Relaxed structures from a DFT study of Ir on Pt's site at the coherent twin boundary on (111) in Pt (Fm-3m)

They can include metastable forms and reference structures, such as a clean host or a free molecule. Learned potentials proposed many of the starting structures, and made any amorphous part.

A guest at one site (IrPt191), relaxed in r2SCAN:
192
Lattice="8.3613 -4.8274 0 0 9.6548 0 0 0 36.4897" pbc="T T T"
Pt 5.574 -3.218 2.24
Pt 1.393 -0.805 2.246
Pt 4.181 -0.805 2.246
Pt 6.97 -0.806 2.241
Pt 0 1.608 2.246
Pt 2.787 1.609 2.249
Pt 5.575 1.608 2.246
Pt 1.394 4.023 2.246
Pt 4.18 4.023 2.246
Pt 6.965 4.021 2.241
Pt 0 6.437 2.24
Pt 2.787 6.439 2.241
Pt 2.787 -1.597 4.527
Pt 5.582 -1.611 4.514
Pt 1.392 0.804 4.524
Pt 4.182 0.804 4.524
Pt 6.973 0.799 4.514
Pt 0.011 3.212 4.527
Pt 2.787 3.22 4.524
Pt 5.564 3.212 4.527
Pt 8.354 3.216 4.514
Pt 1.396 5.639 4.514
Pt 4.178 5.639 4.514
Pt 6.962 5.626 4.514
Pt 4.183 -2.409 6.787
Pt 6.971 -2.419 6.787
Pt 2.787 0.011 6.807
Pt 5.584 -0.006 6.784
Pt 1.403 2.408 6.807
Pt 4.171 2.408 6.807
Pt 6.965 2.409 6.787
Pt 0.006 4.827 6.787
Pt 2.787 4.839 6.784
Pt 5.568 4.827 6.787
Pt 8.352 4.822 6.784
Pt 1.391 7.246 6.787
Pt 5.574 -3.218 9.085
Pt 1.402 -0.785 9.085
Pt 4.173 -0.785 9.085
Pt 6.97 -0.806 9.085
Pt 0.021 1.607 9.085
Ir 2.787 1.609 9.085
Pt 5.554 1.607 9.085
Pt 1.406 4.006 9.085
Pt 4.168 4.006 9.085
Pt 6.965 4.021 9.085
Pt 0 6.437 9.085
Pt 2.787 6.439 9.085
Pt 4.183 -2.409 11.383
Pt 6.971 -2.419 11.383
Pt 2.787 0.011 11.364
Pt 5.584 -0.006 11.387
Pt 1.403 2.408 11.364
Pt 4.171 2.408 11.364
Pt 6.965 2.409 11.383
Pt 0.006 4.827 11.383
Pt 2.787 4.839 11.387
Pt 5.568 4.827 11.383
Pt 8.352 4.822 11.387
Pt 1.391 7.246 11.383
Pt 2.787 -1.597 13.643
Pt 1.392 0.804 13.647
Pt 4.182 0.804 13.647
Pt 0.011 3.212 13.643
Pt 2.787 3.22 13.647
Pt 5.564 3.212 13.643
Pt 5.582 -1.611 13.657
Pt 6.973 0.799 13.657
Pt 8.354 3.216 13.657
Pt 1.396 5.639 13.657
Pt 4.178 5.639 13.657
Pt 6.962 5.626 13.657
Pt 5.574 -3.218 15.931
Pt 1.393 -0.805 15.925
Pt 4.181 -0.805 15.925
Pt 6.97 -0.806 15.93
Pt 0 1.608 15.925
Pt 2.787 1.609 15.922
Pt 5.575 1.608 15.925
Pt 1.394 4.023 15.925
Pt 4.18 4.023 15.925
Pt 6.965 4.021 15.93
Pt 0 6.437 15.931
Pt 2.787 6.439 15.93
Pt 4.18 -2.413 18.205
Pt 6.968 -2.414 18.205
Pt 0.001 0.001 18.205
Pt 2.787 0 18.201
Pt 5.573 0.001 18.205
Pt 1.394 2.413 18.201
Pt 4.18 2.413 18.201
Pt 6.967 2.414 18.205
Pt 0 4.827 18.205
Pt 2.787 4.826 18.205
Pt 5.574 4.827 18.205
Pt 1.394 7.241 18.205
Pt 6.968 -4.023 20.481
Pt 2.787 -1.609 20.48
Pt 5.574 -1.609 20.481
Pt 1.394 0.805 20.48
Pt 4.181 0.805 20.48
Pt 6.968 0.805 20.481
Pt 0 3.218 20.48
Pt 2.787 3.218 20.48
Pt 5.574 3.218 20.48
Pt 1.394 5.632 20.481
Pt 4.181 5.632 20.481
Pt 0 8.046 20.481
Pt 5.574 -3.218 22.756
Pt 1.394 -0.805 22.756
Pt 4.181 -0.805 22.756
Pt 6.968 -0.805 22.756
Pt 0 1.609 22.756
Pt 2.787 1.609 22.754
Pt 5.574 1.609 22.756
Pt 1.394 4.023 22.756
Pt 4.181 4.023 22.756
Pt 6.968 4.023 22.756
Pt 0 6.437 22.756
Pt 2.787 6.437 22.756
Pt 4.181 -2.413 25.028
Pt 6.968 -2.414 25.028
Pt 0 0 25.028
Pt 2.787 0 25.027
Pt 5.574 0 25.028
Pt 1.394 2.413 25.027
Pt 4.18 2.413 25.027
Pt 6.968 2.414 25.028
Pt 0 4.827 25.028
Pt 2.787 4.828 25.028
Pt 5.574 4.827 25.028
Pt 1.394 7.241 25.028
Pt 6.968 -4.023 27.33
Pt 2.787 -1.609 27.33
Pt 5.574 -1.609 27.33
Pt 1.394 0.805 27.33
Pt 4.181 0.805 27.33
Pt 6.968 0.805 27.33
Pt 0 3.218 27.33
Pt 2.787 3.218 27.33
Pt 5.574 3.218 27.33
Pt 1.394 5.632 27.33
Pt 4.181 5.632 27.33
Pt 0 8.046 27.33
Pt 4.181 -2.413 29.632
Pt 6.968 -2.414 29.632
Pt 0 0 29.632
Pt 2.787 0 29.633
Pt 5.574 0 29.632
Pt 1.394 2.413 29.633
Pt 4.18 2.413 29.633
Pt 6.968 2.414 29.632
Pt 0 4.827 29.632
Pt 2.787 4.828 29.632
Pt 5.574 4.827 29.632
Pt 1.394 7.241 29.632
Pt 5.574 -3.218 31.904
Pt 1.394 -0.805 31.904
Pt 4.181 -0.805 31.904
Pt 6.968 -0.805 31.904
Pt 0 1.609 31.904
Pt 2.787 1.609 31.907
Pt 5.574 1.609 31.904
Pt 1.394 4.023 31.904
Pt 4.181 4.023 31.904
Pt 6.968 4.023 31.904
Pt 0 6.437 31.904
Pt 2.787 6.437 31.904
Pt 6.968 -4.023 34.179
Pt 2.787 -1.609 34.18
Pt 5.574 -1.609 34.179
Pt 1.394 0.805 34.18
Pt 4.181 0.805 34.18
Pt 6.968 0.805 34.179
Pt 0 3.218 34.18
Pt 2.787 3.218 34.18
Pt 5.574 3.218 34.18
Pt 1.394 5.632 34.179
Pt 4.181 5.632 34.179
Pt 0 8.046 34.179
Pt 4.18 -2.413 36.455
Pt 6.968 -2.414 36.455
Pt 0.001 0.001 36.455
Pt 2.787 0 36.459
Pt 5.573 0.001 36.455
Pt 1.394 2.413 36.459
Pt 4.18 2.413 36.459
Pt 6.967 2.414 36.455
Pt 0 4.827 36.455
Pt 2.787 4.826 36.455
Pt 5.574 4.827 36.455
Pt 1.394 7.241 36.455

A guest at one site (IrPt191), relaxed in r2SCAN:
192
Lattice="8.3613 -4.8274 0 0 9.6548 0 0 0 36.4897" pbc="T T T"
Pt 5.583 -3.224 2.249
Pt 1.395 -0.806 2.247
Pt 4.186 -0.81 2.238
Pt 6.97 -0.797 2.238
Pt 0 1.611 2.247
Pt 2.778 1.604 2.249
Pt 5.567 1.607 2.238
Pt 1.392 4.03 2.238
Pt 4.175 4.017 2.238
Pt 6.966 4.022 2.247
Pt 0 6.447 2.249
Pt 2.794 6.434 2.238
Pt 6.979 -4.029 4.534
Pt 2.797 -1.615 4.511
Pt 5.581 -1.611 4.515
Pt 1.382 0.798 4.534
Pt 4.176 0.799 4.515
Pt 6.966 0.812 4.515
Pt 0 3.229 4.511
Pt 2.78 3.217 4.515
Pt 5.565 3.213 4.511
Pt 1.396 5.639 4.515
Pt 4.186 5.627 4.515
Pt 0 8.059 4.534
Pt 4.182 -2.415 6.784
Pt 6.977 -2.427 6.784
Ir 0 0 6.783
Pt 2.771 -0.001 6.784
Pt 5.574 0 6.783
Pt 1.385 2.4 6.784
Pt 4.179 2.413 6.784
Pt 6.975 2.428 6.784
Pt 0 4.829 6.784
Pt 2.787 4.827 6.783
Pt 5.59 4.826 6.784
Pt 1.386 7.256 6.784
Pt 5.565 -3.213 9.088
Pt 1.382 -0.798 9.064
Pt 4.177 -0.8 9.082
Pt 6.966 -0.811 9.082
Pt 0 1.596 9.064
Pt 2.796 1.614 9.088
Pt 5.58 1.61 9.082
Pt 1.396 4.017 9.082
Pt 4.185 4.028 9.082
Pt 6.979 4.03 9.064
Pt 0 6.426 9.088
Pt 2.781 6.438 9.082
Pt 4.182 -2.415 11.386
Pt 6.971 -2.415 11.38
Pt 0 0 11.385
Pt 2.785 -0.003 11.38
Pt 5.574 0 11.384
Pt 1.39 2.413 11.38
Pt 4.179 2.413 11.386
Pt 6.967 2.417 11.38
Pt 0 4.83 11.386
Pt 2.787 4.827 11.384
Pt 5.577 4.825 11.38
Pt 1.395 7.245 11.38
Pt 6.967 -4.022 13.653
Pt 2.787 -1.609 13.654
Pt 5.574 -1.609 13.657
Pt 1.395 0.805 13.653
Pt 4.181 0.804 13.657
Pt 6.967 0.804 13.657
Pt 0 3.219 13.654
Pt 2.787 3.219 13.657
Pt 5.574 3.218 13.654
Pt 1.394 5.632 13.657
Pt 4.18 5.632 13.657
Pt 0 8.044 13.653
Pt 5.574 -3.218 15.93
Pt 1.393 -0.804 15.928
Pt 4.18 -0.804 15.931
Pt 6.968 -0.805 15.931
Pt 0 1.609 15.928
Pt 2.787 1.609 15.93
Pt 5.575 1.61 15.931
Pt 1.393 4.022 15.931
Pt 4.181 4.023 15.931
Pt 6.968 4.023 15.928
Pt 0 6.437 15.93
Pt 2.787 6.437 15.931
Pt 4.181 -2.414 18.207
Pt 6.968 -2.414 18.206
Pt 0 0 18.205
Pt 2.787 0 18.206
Pt 5.574 0 18.207
Pt 1.393 2.414 18.206
Pt 4.18 2.414 18.207
Pt 6.968 2.414 18.206
Pt 0 4.828 18.207
Pt 2.787 4.827 18.207
Pt 5.574 4.827 18.206
Pt 1.394 7.241 18.206
Pt 6.968 -4.023 20.482
Pt 2.787 -1.609 20.483
Pt 5.574 -1.609 20.483
Pt 1.394 0.805 20.482
Pt 4.181 0.804 20.483
Pt 6.968 0.805 20.483
Pt 0 3.218 20.483
Pt 2.787 3.218 20.483
Pt 5.574 3.218 20.483
Pt 1.394 5.632 20.483
Pt 4.181 5.632 20.483
Pt 0 8.046 20.482
Pt 5.574 -3.218 22.757
Pt 1.393 -0.804 22.757
Pt 4.181 -0.805 22.758
Pt 6.968 -0.804 22.758
Pt 0 1.609 22.757
Pt 2.787 1.609 22.757
Pt 5.574 1.609 22.758
Pt 1.393 4.023 22.758
Pt 4.181 4.023 22.758
Pt 6.968 4.023 22.757
Pt 0 6.437 22.757
Pt 2.787 6.437 22.758
Pt 4.181 -2.414 25.029
Pt 6.968 -2.414 25.029
Pt 0 0 25.029
Pt 2.787 0 25.029
Pt 5.574 0 25.029
Pt 1.393 2.414 25.029
Pt 4.181 2.414 25.029
Pt 6.968 2.414 25.029
Pt 0 4.828 25.029
Pt 2.787 4.827 25.029
Pt 5.574 4.827 25.029
Pt 1.394 7.241 25.029
Pt 6.968 -4.023 27.331
Pt 2.787 -1.609 27.33
Pt 5.574 -1.609 27.33
Pt 1.393 0.804 27.331
Pt 4.18 0.804 27.33
Pt 6.968 0.805 27.33
Pt 0 3.218 27.33
Pt 2.787 3.218 27.33
Pt 5.574 3.218 27.33
Pt 1.394 5.632 27.33
Pt 4.181 5.632 27.33
Pt 0 8.046 27.331
Pt 4.181 -2.414 29.632
Pt 6.968 -2.414 29.632
Pt 0 0 29.634
Pt 2.787 0 29.632
Pt 5.574 0 29.632
Pt 1.394 2.414 29.632
Pt 4.181 2.414 29.632
Pt 6.968 2.414 29.632
Pt 0 4.827 29.632
Pt 2.787 4.827 29.632
Pt 5.574 4.828 29.632
Pt 1.393 7.241 29.632
Pt 5.574 -3.218 31.904
Pt 1.394 -0.805 31.904
Pt 4.181 -0.805 31.903
Pt 6.968 -0.804 31.903
Pt 0 1.609 31.904
Pt 2.787 1.609 31.904
Pt 5.574 1.609 31.903
Pt 1.394 4.023 31.903
Pt 4.181 4.023 31.903
Pt 6.968 4.023 31.904
Pt 0 6.437 31.904
Pt 2.787 6.436 31.903
Pt 6.968 -4.023 34.181
Pt 2.786 -1.608 34.177
Pt 5.575 -1.61 34.178
Pt 1.393 0.804 34.181
Pt 4.18 0.804 34.178
Pt 6.968 0.805 34.178
Pt 0 3.217 34.177
Pt 2.787 3.218 34.178
Pt 5.576 3.219 34.177
Pt 1.393 5.633 34.178
Pt 4.181 5.632 34.178
Pt 0 8.046 34.181
Pt 4.181 -2.414 36.451
Pt 6.968 -2.413 36.457
Pt 0 0 36.46
Pt 2.787 0 36.457
Pt 5.574 0 36.452
Pt 1.394 2.414 36.457
Pt 4.18 2.413 36.451
Pt 6.968 2.413 36.457
Pt 0 4.828 36.451
Pt 2.787 4.827 36.452
Pt 5.574 4.827 36.457
Pt 1.394 7.241 36.457

A guest at one site (IrPt191), relaxed in r2SCAN:
192
Lattice="8.3613 -4.8274 0 0 9.6548 0 0 0 36.4897" pbc="T T T"
Pt 4.191 -0.81 2.237
Pt 6.976 -0.806 2.241
Pt 5.569 1.603 2.241
Pt 8.359 1.617 2.241
Pt 1.394 4.035 2.237
Pt 4.173 4.021 2.241
Pt 6.958 4.017 2.237
Pt 2.79 6.444 2.241
Pt 5.58 6.431 2.241
Pt 1.394 -0.791 2.261
Pt 0.012 1.602 2.261
Pt 2.775 1.602 2.261
Pt 6.985 -4.023 4.513
Pt 2.779 -1.594 4.513
Pt 5.575 -1.61 4.512
Ir 1.394 0.805 4.518
Pt 4.163 0.804 4.513
Pt 6.968 0.805 4.512
Pt 0.009 3.204 4.513
Pt 2.778 3.204 4.513
Pt 5.573 3.218 4.512
Pt 1.394 5.633 4.512
Pt 4.181 5.632 4.512
Pt 0.008 8.061 4.513
Pt 6.959 -2.409 6.785
Pt 0.01 0.006 6.766
Pt 2.777 0.006 6.766
Pt 5.57 0.005 6.78
Pt 8.359 -0.006 6.78
Pt 1.394 2.402 6.766
Pt 4.19 2.419 6.785
Pt 6.974 2.415 6.78
Pt 2.789 4.821 6.78
Pt 5.578 4.832 6.78
Pt 1.394 7.231 6.785
Pt 4.174 7.242 6.78
Pt 5.57 -3.214 9.084
Pt 8.359 -3.217 9.078
Pt 4.175 -0.801 9.073
Pt 6.962 -0.803 9.084
Pt 2.79 1.611 9.078
Pt 5.579 1.613 9.084
Pt 1.394 4.016 9.073
Pt 4.186 4.025 9.084
Pt 6.974 4.026 9.073
Pt 0.001 6.431 9.084
Pt 2.786 6.431 9.084
Pt 1.394 8.847 9.078
Pt 4.179 -2.413 11.384
Pt 6.968 -2.414 11.383
Pt 0 0 11.381
Pt 2.787 0 11.381
Pt 5.573 0.001 11.384
Pt 1.394 2.413 11.381
Pt 4.18 2.413 11.383
Pt 6.969 2.414 11.384
Pt 0 4.826 11.384
Pt 2.787 4.826 11.384
Pt 5.575 4.828 11.384
Pt 1.394 7.242 11.383
Pt 6.968 -4.023 13.654
Pt 2.787 -1.609 13.654
Pt 5.575 -1.609 13.655
Pt 1.394 0.805 13.653
Pt 4.181 0.804 13.654
Pt 6.968 0.805 13.658
Pt 0 3.218 13.654
Pt 2.787 3.218 13.654
Pt 5.574 3.218 13.655
Pt 1.394 5.633 13.655
Pt 4.181 5.632 13.658
Pt 0 8.046 13.654
Pt 5.575 -3.218 15.93
Pt 1.394 -0.804 15.929
Pt 4.181 -0.805 15.93
Pt 6.968 -0.805 15.93
Pt 0 1.609 15.929
Pt 2.787 1.609 15.929
Pt 5.574 1.609 15.93
Pt 1.394 4.023 15.93
Pt 4.181 4.023 15.93
Pt 6.968 4.023 15.93
Pt 0 6.437 15.93
Pt 2.787 6.437 15.93
Pt 4.181 -2.414 18.207
Pt 6.968 -2.414 18.206
Pt 0 0 18.206
Pt 2.787 0 18.206
Pt 5.574 0 18.207
Pt 1.394 2.414 18.206
Pt 4.18 2.414 18.206
Pt 6.968 2.414 18.207
Pt 0 4.828 18.207
Pt 2.787 4.828 18.207
Pt 5.574 4.827 18.207
Pt 1.394 7.241 18.206
Pt 6.968 -4.023 20.483
Pt 2.787 -1.609 20.483
Pt 5.574 -1.609 20.483
Pt 1.394 0.805 20.483
Pt 4.181 0.805 20.483
Pt 6.968 0.805 20.483
Pt 0 3.218 20.483
Pt 2.787 3.218 20.483
Pt 5.574 3.218 20.483
Pt 1.394 5.632 20.483
Pt 4.181 5.632 20.483
Pt 0 8.046 20.483
Pt 5.574 -3.218 22.758
Pt 1.394 -0.804 22.758
Pt 4.181 -0.805 22.758
Pt 6.968 -0.805 22.758
Pt 0 1.609 22.758
Pt 2.787 1.609 22.758
Pt 5.574 1.609 22.758
Pt 1.394 4.023 22.758
Pt 4.181 4.023 22.758
Pt 6.968 4.023 22.758
Pt 0 6.437 22.758
Pt 2.787 6.437 22.758
Pt 4.181 -2.414 25.029
Pt 6.968 -2.414 25.029
Pt 0 0 25.03
Pt 2.787 0 25.03
Pt 5.574 0 25.029
Pt 1.394 2.413 25.03
Pt 4.181 2.414 25.029
Pt 6.968 2.414 25.029
Pt 0 4.827 25.029
Pt 2.787 4.827 25.029
Pt 5.574 4.827 25.029
Pt 1.394 7.241 25.029
Pt 6.968 -4.023 27.331
Pt 2.787 -1.609 27.331
Pt 5.574 -1.609 27.331
Pt 1.394 0.805 27.334
Pt 4.181 0.805 27.331
Pt 6.968 0.805 27.331
Pt 0 3.218 27.331
Pt 2.787 3.218 27.331
Pt 5.574 3.218 27.331
Pt 1.394 5.632 27.331
Pt 4.181 5.632 27.331
Pt 0 8.046 27.331
Pt 4.181 -2.414 29.633
Pt 6.968 -2.414 29.634
Pt 0 0 29.634
Pt 2.787 0 29.634
Pt 5.574 0 29.633
Pt 1.394 2.414 29.634
Pt 4.18 2.414 29.634
Pt 6.968 2.414 29.633
Pt 0 4.827 29.633
Pt 2.787 4.827 29.633
Pt 5.574 4.827 29.633
Pt 1.394 7.241 29.634
Pt 5.575 -3.218 31.904
Pt 1.394 -0.804 31.908
Pt 4.179 -0.804 31.904
Pt 6.968 -0.805 31.904
Pt 0 1.609 31.908
Pt 2.787 1.609 31.908
Pt 5.574 1.609 31.904
Pt 1.394 4.021 31.904
Pt 4.18 4.022 31.904
Pt 6.969 4.024 31.904
Pt 0 6.437 31.904
Pt 2.787 6.437 31.904
Pt 6.968 -4.023 34.183
Pt 2.787 -1.609 34.183
Pt 5.575 -1.61 34.176
Pt 1.394 0.805 34.186
Pt 4.181 0.804 34.183
Pt 6.968 0.805 34.176
Pt 0 3.218 34.183
Pt 2.787 3.218 34.183
Pt 5.573 3.218 34.176
Pt 1.394 5.633 34.176
Pt 4.181 5.632 34.176
Pt 0 8.046 34.183
Pt 4.188 -2.416 36.452
Pt 6.977 -2.419 36.464
Pt 2.789 -0.001 36.463
Pt 5.58 -0.005 36.452
Pt 1.394 2.416 36.463
Pt 4.171 2.408 36.464
Pt 6.96 2.412 36.452
Pt 0.002 4.835 36.452
Pt 2.785 4.835 36.452
Pt 5.569 4.822 36.452
Pt 8.359 4.826 36.463
Pt 1.394 7.252 36.464

A guest at one site (IrPt191), relaxed in r2SCAN:
192
Lattice="8.3613 -4.8274 0 0 9.6548 0 0 0 36.4897" pbc="T T T"
Pt 5.574 -3.218 2.239
Pt 1.402 -0.79 2.239
Pt 4.172 -0.79 2.239
Pt 6.968 -0.804 2.239
Pt 0.017 1.609 2.239
Ir 2.787 1.609 2.238
Pt 5.557 1.609 2.239
Pt 1.402 4.008 2.239
Pt 4.172 4.008 2.239
Pt 6.968 4.023 2.239
Pt 0 6.437 2.239
Pt 2.787 6.436 2.239
Pt 6.973 -4.017 4.511
Pt 5.566 -1.608 4.511
Pt 8.351 -1.603 4.515
Pt 1.405 0.811 4.491
Pt 4.169 0.811 4.491
Pt 6.962 0.811 4.511
Pt 2.787 3.205 4.491
Pt 5.584 3.224 4.515
Pt 1.391 5.624 4.511
Pt 4.183 5.624 4.511
Pt 0.008 8.047 4.511
Pt 2.787 8.034 4.515
Pt 6.962 -2.408 6.785
Pt 0.01 0.006 6.773
Pt 2.787 -0.003 6.774
Pt 5.564 0.006 6.773
Pt 8.353 0.002 6.785
Pt 1.391 2.415 6.774
Pt 4.183 2.415 6.774
Pt 6.974 2.42 6.785
Pt 2.787 4.816 6.773
Pt 5.583 4.83 6.785
Pt 1.396 7.233 6.785
Pt 4.179 7.233 6.785
Pt 5.574 -3.218 9.087
Pt 1.391 -0.803 9.079
Pt 4.184 -0.803 9.079
Pt 6.973 -0.808 9.087
Pt 0 1.606 9.079
Pt 2.787 1.609 9.074
Pt 5.574 1.606 9.079
Pt 1.396 4.025 9.079
Pt 4.178 4.025 9.079
Pt 6.962 4.02 9.087
Pt 0 6.437 9.087
Pt 2.787 6.443 9.087
Pt 4.182 -2.411 11.386
Pt 6.969 -2.416 11.386
Pt 2.787 0.001 11.38
Pt 5.575 -0.001 11.383
Pt 1.394 2.413 11.38
Pt 4.18 2.413 11.38
Pt 6.966 2.412 11.386
Pt 0.002 4.827 11.386
Pt 2.787 4.829 11.383
Pt 5.572 4.827 11.386
Pt 8.36 4.827 11.383
Pt 1.393 7.243 11.386
Pt 6.968 -4.023 13.657
Pt 2.787 -1.608 13.655
Pt 5.575 -1.609 13.657
Pt 1.394 0.805 13.653
Pt 4.181 0.805 13.653
Pt 6.968 0.804 13.657
Pt 0.001 3.218 13.655
Pt 2.787 3.218 13.653
Pt 5.573 3.218 13.655
Pt 1.394 5.632 13.657
Pt 4.18 5.632 13.657
Pt -0.001 8.046 13.657
Pt 5.574 -3.218 15.932
Pt 1.394 -0.804 15.93
Pt 4.18 -0.804 15.93
Pt 6.968 -0.805 15.93
Pt 0 1.609 15.93
Pt 2.787 1.609 15.929
Pt 5.574 1.609 15.93
Pt 1.394 4.023 15.93
Pt 4.18 4.023 15.93
Pt 6.968 4.023 15.93
Pt 0 6.437 15.932
Pt 2.787 6.437 15.93
Pt 4.181 -2.414 18.207
Pt 6.968 -2.414 18.207
Pt 0 0 18.207
Pt 2.787 0 18.207
Pt 5.574 0 18.207
Pt 1.394 2.414 18.207
Pt 4.18 2.414 18.207
Pt 6.968 2.414 18.207
Pt 0 4.827 18.207
Pt 2.787 4.827 18.207
Pt 5.574 4.827 18.207
Pt 1.394 7.241 18.207
Pt 6.968 -4.023 20.484
Pt 2.787 -1.609 20.484
Pt 5.574 -1.609 20.484
Pt 1.394 0.805 20.483
Pt 4.181 0.805 20.483
Pt 6.968 0.804 20.484
Pt 0 3.218 20.484
Pt 2.787 3.218 20.483
Pt 5.574 3.218 20.484
Pt 1.394 5.632 20.484
Pt 4.181 5.632 20.484
Pt 0 8.046 20.484
Pt 5.574 -3.218 22.758
Pt 1.394 -0.804 22.759
Pt 4.18 -0.804 22.759
Pt 6.968 -0.804 22.759
Pt 0 1.609 22.759
Pt 2.787 1.609 22.759
Pt 5.574 1.609 22.759
Pt 1.394 4.023 22.759
Pt 4.181 4.023 22.759
Pt 6.968 4.023 22.759
Pt 0 6.437 22.758
Pt 2.787 6.436 22.759
Pt 4.181 -2.414 25.03
Pt 6.968 -2.414 25.03
Pt 0 0 25.03
Pt 2.787 0 25.031
Pt 5.574 0 25.03
Pt 1.394 2.414 25.031
Pt 4.18 2.414 25.031
Pt 6.968 2.414 25.03
Pt 0 4.827 25.03
Pt 2.787 4.827 25.03
Pt 5.574 4.827 25.03
Pt 1.394 7.241 25.03
Pt 6.968 -4.023 27.332
Pt 2.787 -1.609 27.332
Pt 5.574 -1.609 27.332
Pt 1.393 0.804 27.333
Pt 4.181 0.804 27.333
Pt 6.968 0.805 27.332
Pt 0 3.218 27.332
Pt 2.787 3.218 27.333
Pt 5.574 3.218 27.332
Pt 1.393 5.632 27.332
Pt 4.181 5.632 27.332
Pt 0 8.046 27.332
Pt 4.181 -2.413 29.633
Pt 6.968 -2.414 29.633
Pt 0.001 0.001 29.633
Pt 2.787 0.001 29.637
Pt 5.573 0.001 29.633
Pt 1.394 2.413 29.637
Pt 4.18 2.413 29.637
Pt 6.967 2.413 29.633
Pt 0.001 4.827 29.633
Pt 2.787 4.826 29.633
Pt 5.574 4.827 29.633
Pt 1.394 7.242 29.633
Pt 5.574 -3.218 31.902
Pt 1.393 -0.805 31.908
Pt 4.181 -0.805 31.908
Pt 6.969 -0.805 31.902
Pt 0 1.609 31.908
Pt 2.787 1.609 31.912
Pt 5.574 1.609 31.908
Pt 1.394 4.023 31.908
Pt 4.18 4.023 31.908
Pt 6.966 4.022 31.902
Pt 0 6.437 31.902
Pt 2.787 6.438 31.902
Pt 2.787 -1.598 34.188
Pt 5.582 -1.611 34.177
Pt 1.391 0.803 34.186
Pt 4.183 0.803 34.186
Pt 6.974 0.799 34.177
Pt 0.01 3.213 34.188
Pt 2.787 3.221 34.186
Pt 5.565 3.213 34.188
Pt 8.353 3.216 34.177
Pt 1.396 5.64 34.177
Pt 4.179 5.64 34.177
Pt 6.962 5.626 34.177
Pt 4.183 -2.406 36.455
Pt 6.973 -2.42 36.455
Pt 2.787 0.013 36.474
Pt 5.584 -0.006 36.451
Pt 1.405 2.407 36.474
Pt 4.169 2.407 36.474
Pt 6.963 2.408 36.455
Pt 0.008 4.826 36.455
Pt 2.787 4.839 36.451
Pt 5.567 4.826 36.455
Pt 8.351 4.822 36.451
Pt 1.391 7.248 36.455
